Relaxed surfaces of Sb2Zn3CdTe3 (P2221)

Miller indices refer to the conventional cell with roughly a = 14.8 Å, b = 6.3 Å, c = 6.0 Å. A slab's termination, or an adsorbate's site, needn't be the most stable one. Unless it was free, the lattice is the bulk crystal's, which may come from another functional.

A (210) slab (6 Cd, 12 Sb, 18 Te and 18 Zn atoms), relaxed in r2SCAN+rVV10:
54
Lattice="5.9463 0 0 0 19.5146 0 0 0 27.7453" pbc="T T F"
Sb 2.089 0.214 7.123
Te 1.406 4.48 7.238
Zn 0.367 2.128 7.646
Te 1.619 8.841 7.777
Te 1.647 13.039 8.034
Zn 0.385 6.627 8.204
Zn 0.353 10.888 8.689
Sb 3.993 1.624 8.77
Cd 0.262 15.255 8.809
Sb 0.993 17.948 8.987
Cd 2.861 4.04 9.642
Te 4.415 6.463 9.89
Zn 2.855 8.615 10.095
Te 4.35 10.807 10.377
Zn 2.815 12.962 10.395
Sb 4.826 19.159 10.518
Te 4.245 15.144 10.773
Zn 2.862 17.431 10.764
Zn 5.878 6.311 12.099
Sb 1.86 4.525 12.241
Te 1.333 8.552 12.303
Zn 5.852 10.744 12.539
Te 1.398 12.902 12.646
Zn 5.856 15.092 12.909
Te 1.464 17.249 13.025
Cd 5.852 0.138 13.065
Sb 3.953 5.751 13.788
Sb 0.98 2.543 13.957
Cd 2.879 8.157 14.681
Te 4.437 10.56 14.72
Zn 2.883 12.717 14.836
Te 4.371 14.907 15.099
Zn 2.879 17.065 15.207
Te 4.306 19.258 15.442
Sb 4.833 3.77 15.504
Zn 2.905 1.984 15.646
Zn 5.835 10.379 16.981
Te 1.272 12.665 16.972
Sb 1.853 8.65 17.228
Zn 5.789 14.847 17.35
Te 1.377 17.002 17.368
Zn 5.828 19.195 17.65
Te 1.442 1.832 17.856
Cd 5.834 4.255 18.104
Sb 3.966 9.861 18.759
Cd 3.235 12.554 18.937
Sb 1.02 6.671 18.976
Zn 3.326 16.921 19.056
Zn 3.359 1.668 19.541
Te 4.62 14.77 19.711
Te 4.592 18.968 19.968
Zn 3.34 6.167 20.099
Te 4.379 3.815 20.507
Sb 5.062 8.081 20.622

A (100) slab (2 Cd, 4 Sb, 6 Te and 6 Zn atoms), relaxed in r2SCAN+rVV10 with the first 8 atoms held:
18
Lattice="5.9463 0 0 0 6.3614 0 0 0 28.9083" pbc="T T F"
Te 4.46 1.551 11.737
Te 1.487 4.811 11.737
Zn 0 3.181 13.166
Zn 2.973 0 13.311
Te 1.413 1.619 14.739
Te 4.533 4.742 14.739
Zn 0 0 16.284
Cd 2.973 3.181 16.553
Zn 2.973 0 8.578
Te 1.303 1.78 8.639
Te 4.644 4.582 8.639
Zn 0 0 10.18
Zn 2.973 3.181 10.233
Sb 4.049 0.94 17.825
Sb 1.898 5.421 17.825
Cd 0 3.181 20.214
Sb 4.723 0.769 20.527
Sb 1.223 5.592 20.527

A (011) slab (6 Cd, 12 Sb, 18 Te and 18 Zn atoms), relaxed in r2SCAN+rVV10 with the first 18 atoms held:
54
Lattice="8.7078 0 0 0 14.797 0 0 0 26.0557" pbc="T T F"
Sb 1.998 13.481 11.534
Sb 1.424 1.316 12.148
Te 2.148 7.399 12.249
Zn 0 5.825 12.277
Zn 4.354 5.97 12.277
Te 6.56 7.399 12.304
Zn 0 11.945 12.277
Cd 4.354 12.214 12.277
Sb 7.284 1.316 12.405
Sb 6.709 13.481 13.019
Cd 2.324 2.583 14.449
Zn 6.678 2.852 14.449
Te 4.529 4.396 14.375
Zn 2.324 8.828 14.449
Zn 6.678 8.972 14.449
Te 0.218 10.401 14.415
Te 0.118 4.396 14.522
Te 4.43 10.401 14.482
Sb 5.883 13.308 6.838
Sb 5.371 1.062 7.825
Te 6.377 7.495 7.755
Te 2.08 7.564 7.795
Sb 2.589 1.325 7.879
Zn 4.159 12.223 8.376
Cd 8.004 12.639 8.413
Zn 4.218 6.306 8.545
Zn 8.591 6.393 8.461
Sb 1.92 13.544 8.704
Cd 6.438 2.535 9.999
Zn 2.076 2.772 10.027
Te 8.649 4.358 10.038
Zn 6.455 8.774 10.05
Zn 2.039 8.921 10.055
Te 4.297 10.332 10.122
Te 8.513 10.406 10.124
Te 4.226 4.329 10.212
Sb 6.676 13.404 15.895
Sb 6.058 1.27 16.467
Te 6.812 7.351 16.533
Te 2.456 7.35 16.59
Zn 4.5 11.984 16.647
Cd 0.481 12.224 16.646
Sb 3.228 1.213 16.683
Zn 4.638 5.828 16.655
Zn 0.293 5.85 16.747
Sb 2.689 13.517 17.765
Zn 2.758 3.231 18.246
Zn 6.871 9.332 18.175
Zn 2.49 9.384 18.213
Cd 6.902 3.142 18.339
Te 0.548 4.394 18.917
Te 4.713 10.514 18.903
Te 4.716 4.706 19.019
Te 0.295 10.505 18.979

A (301) slab (12 Cd, 24 Sb, 36 Te and 36 Zn atoms), relaxed in r2SCAN+rVV10 with the first 38 atoms held:
108
Lattice="12.7227 0 0 0 23.1772 0 0 0 25.769" pbc="T T F"
Te 4.742 13.161 10.986
Te 11.103 13.161 10.986
Zn 3.181 15.253 11.295
Zn 9.542 15.253 11.295
Te 4.811 17.31 11.446
Te 11.172 17.31 11.446
Zn 3.181 19.366 11.597
Zn 9.542 19.366 11.597
Te 4.742 21.458 11.905
Te 11.103 21.458 11.905
Cd 3.181 0.639 12.305
Cd 9.542 0.639 12.305
Sb 5.408 2.268 12.599
Sb 11.77 2.268 12.599
Sb 0.953 6.238 12.727
Sb 7.314 6.238 12.727
Zn 0 8.686 12.691
Zn 6.361 8.686 12.691
Te 1.619 10.76 12.978
Te 7.981 10.76 12.978
Zn 0 12.872 13.082
Zn 6.361 12.872 13.082
Te 1.551 15.021 13.344
Te 7.912 15.021 13.344
Zn 0 17.17 13.606
Zn 6.361 17.17 13.606
Te 1.619 19.283 13.71
Te 7.981 19.283 13.71
Sb 0.953 0.627 13.96
Sb 7.314 0.627 13.96
Zn 0 21.357 13.996
Zn 6.361 21.357 13.996
Sb 5.408 4.597 14.089
Sb 11.77 4.597 14.089
Cd 3.181 6.226 14.383
Cd 9.542 6.226 14.383
Te 4.742 8.584 14.783
Te 11.103 8.584 14.783
Te 10.978 17.307 7.169
Te 11.307 21.768 7.527
Te 5.018 21.921 7.483
Te 4.791 2.977 8.041
Zn 10.136 19.522 7.995
Te 11.145 2.868 8.07
Zn 10.042 0.607 8.449
Zn 3.678 0.759 8.443
Zn 3.184 20.565 8.375
Sb 12.178 6.907 8.574
Sb 5.829 6.95 8.566
Sb 1.029 10.586 8.618
Sb 7.41 10.607 8.611
Te 1.778 15.239 9.034
Te 8.169 15.23 8.998
Cd 10.07 5.235 9.239
Zn 12.513 16.894 9.172
Cd 3.707 5.319 9.267
Zn 0.551 13.006 9.467
Zn 6.879 13.003 9.477
Te 7.941 19.559 9.474
Te 1.42 19.378 9.593
Zn 6.839 17.212 9.838
Zn 12.682 21.617 9.763
Zn 6.369 21.689 9.808
Te 1.575 0.589 9.914
Te 7.93 0.647 9.921
Zn 0.006 2.751 10.133
Zn 6.347 2.796 10.138
Sb 1.087 5.176 10.161
Sb 7.446 5.203 10.15
Sb 5.556 9.217 10.209
Sb 11.906 9.188 10.207
Cd 3.121 10.827 10.504
Cd 9.492 10.834 10.513
Zn 3.13 10.68 15.171
Zn 9.477 10.689 15.18
Te 4.749 12.777 15.217
Te 11.113 12.777 15.22
Zn 3.111 14.861 15.499
Zn 9.486 14.873 15.505
Te 4.718 16.96 15.646
Te 11.087 16.974 15.664
Zn 0.581 4.176 16.137
Cd 3.087 19.266 16.208
Cd 9.436 19.272 16.229
Zn 0.471 8.445 16.334
Zn 6.864 8.388 16.341
Sb 1.138 1.653 16.55
Sb 7.323 1.796 16.502
Sb 11.912 20.834 16.49
Sb 5.524 20.863 16.478
Zn 6.357 4.385 16.575
Zn 0.438 12.707 16.806
Zn 6.799 12.703 16.802
Te 8.176 6.219 16.892
Te 1.807 6.253 16.942
Cd 9.833 0.905 17.077
Zn 0.475 17.009 17.232
Zn 6.819 17.014 17.227
Te 1.67 10.487 17.349
Te 8.012 10.48 17.342
Cd 3.79 1.711 17.505
Te 1.7 14.765 17.713
Te 8.052 14.772 17.701
Sb 1.018 19.409 18.103
Sb 7.339 19.421 18.092
Sb 5.83 23.125 18.127
Sb 12.154 23.142 18.121
Te 4.468 4.251 18.308

A (011) slab (12 Cd, 24 Sb, 36 Te and 36 Zn atoms), relaxed in r2SCAN+rVV10 with the first 52 atoms held:
108
Lattice="8.7078 0 0 0 29.5941 0 0 0 27.5583" pbc="T T F"
Te 4.529 4.396 11.534
Te 4.529 19.193 11.534
Cd 2.324 2.583 11.607
Zn 6.678 2.852 11.607
Zn 2.324 8.828 11.607
Zn 6.678 8.972 11.607
Te 0.218 10.401 11.573
Te 4.43 10.401 11.641
Cd 2.324 17.38 11.607
Zn 6.678 17.649 11.607
Zn 2.324 23.625 11.607
Zn 6.678 23.77 11.607
Te 0.218 25.198 11.573
Te 4.43 25.198 11.641
Te 0.118 4.396 11.68
Te 0.118 19.193 11.68
Sb 6.646 13.481 13.037
Sb 6.646 28.278 13.037
Sb 6.071 1.316 13.651
Sb 6.071 16.113 13.651
Zn 4.647 5.825 13.779
Zn 0.293 5.97 13.779
Te 2.499 7.399 13.806
Te 6.795 7.399 13.752
Zn 4.647 11.945 13.779
Cd 0.293 12.214 13.779
Zn 4.647 20.622 13.779
Zn 0.293 20.767 13.779
Te 2.499 22.196 13.806
Te 6.795 22.196 13.752
Zn 4.647 26.742 13.779
Cd 0.293 27.011 13.779
Sb 3.223 1.316 13.907
Sb 3.223 16.113 13.907
Sb 2.649 13.481 14.522
Sb 2.649 28.278 14.522
Te 0.469 4.396 15.878
Te 4.865 10.401 15.917
Te 0.469 19.193 15.878
Te 4.865 25.198 15.917
Cd 6.971 2.583 15.951
Zn 2.617 2.852 15.951
Te 4.765 4.396 16.024
Zn 6.971 8.828 15.951
Zn 2.617 8.972 15.951
Te 0.369 10.401 15.985
Cd 6.971 17.38 15.951
Zn 2.617 17.649 15.951
Te 4.765 19.193 16.024
Zn 6.971 23.625 15.951
Zn 2.617 23.77 15.951
Te 0.369 25.198 15.985
Te 8.64 19.519 7.042
Te 4.092 19.225 7.137
Te 4.332 25.543 7.189
Te 8.692 25.549 7.22
Zn 1.892 18.003 7.745
Cd 6.44 17.954 7.673
Zn 2.172 24.324 7.941
Zn 6.498 24.337 7.95
Sb 1.897 13.412 8.229
Sb 1.31 1.332 9.216
Te 2.301 7.568 9.285
Te 6.695 7.64 9.319
Sb 1.445 15.988 9.314
Zn 4.361 20.675 9.321
Sb 7.195 1.425 9.389
Zn 0.004 20.652 9.405
Te 2.192 22.194 9.432
Sb 7.31 16.118 9.549
Te 6.545 22.224 9.459
Zn 8.689 26.78 9.487
Cd 4.093 27.165 9.501
Zn 0.219 12.339 9.843
Cd 3.897 12.612 9.917
Zn 0.133 6.387 10.035
Zn 4.51 6.446 9.979
Sb 6.58 13.511 10.179
Sb 6.665 28.378 10.19
Sb 1.79 28.518 10.449
Sb 7.505 13.721 17.11
Sb 2.629 13.581 17.368
Sb 2.714 28.308 17.38
Zn 0.454 21.184 17.523
Zn 4.784 21.243 17.58
Cd 5.398 27.409 17.642
Zn 0.367 27.136 17.715
Sb 1.985 1.321 18.009
Te 2.749 7.427 18.1
Te 7.103 7.397 18.126
Zn 0.605 11.983 18.071
Cd 5.201 12.368 18.057
Sb 7.849 1.191 18.244
Zn 0.582 5.855 18.153
Zn 4.933 5.878 18.238
Sb 2.099 16.222 18.17
Te 2.599 22.437 18.239
Sb 7.984 16.129 18.343
Te 6.993 22.365 18.274
Sb 7.398 28.209 19.329
Zn 2.796 9.54 19.608
Zn 7.123 9.527 19.618
Zn 7.403 3.206 19.813
Cd 2.855 3.157 19.886
Te 0.603 10.752 20.338
Te 5.202 4.428 20.422
Te 4.963 10.746 20.369
Te 0.654 4.722 20.516
